Relaxed crystal structures

Cs2SnS3 (C2/m), relaxed in PBE0:
{"group": "C2/m", "cell": {"a": 14.627, "b": 7.378, "c": 10.384, "beta": 125.94}, "sites": [["Cs", "4i", 0.0798, 0, 0.3623], ["Cs", "4i", 0.3154, 0, 0.1915], ["Sn", "4i", 0.3781, 0, 0.8143], ["S", "4g", 0, 0.2561, 0], ["S", "4i", 0.2038, 0, 0.7764], ["S", "4i", 0.3816, 0, 0.5922]]}
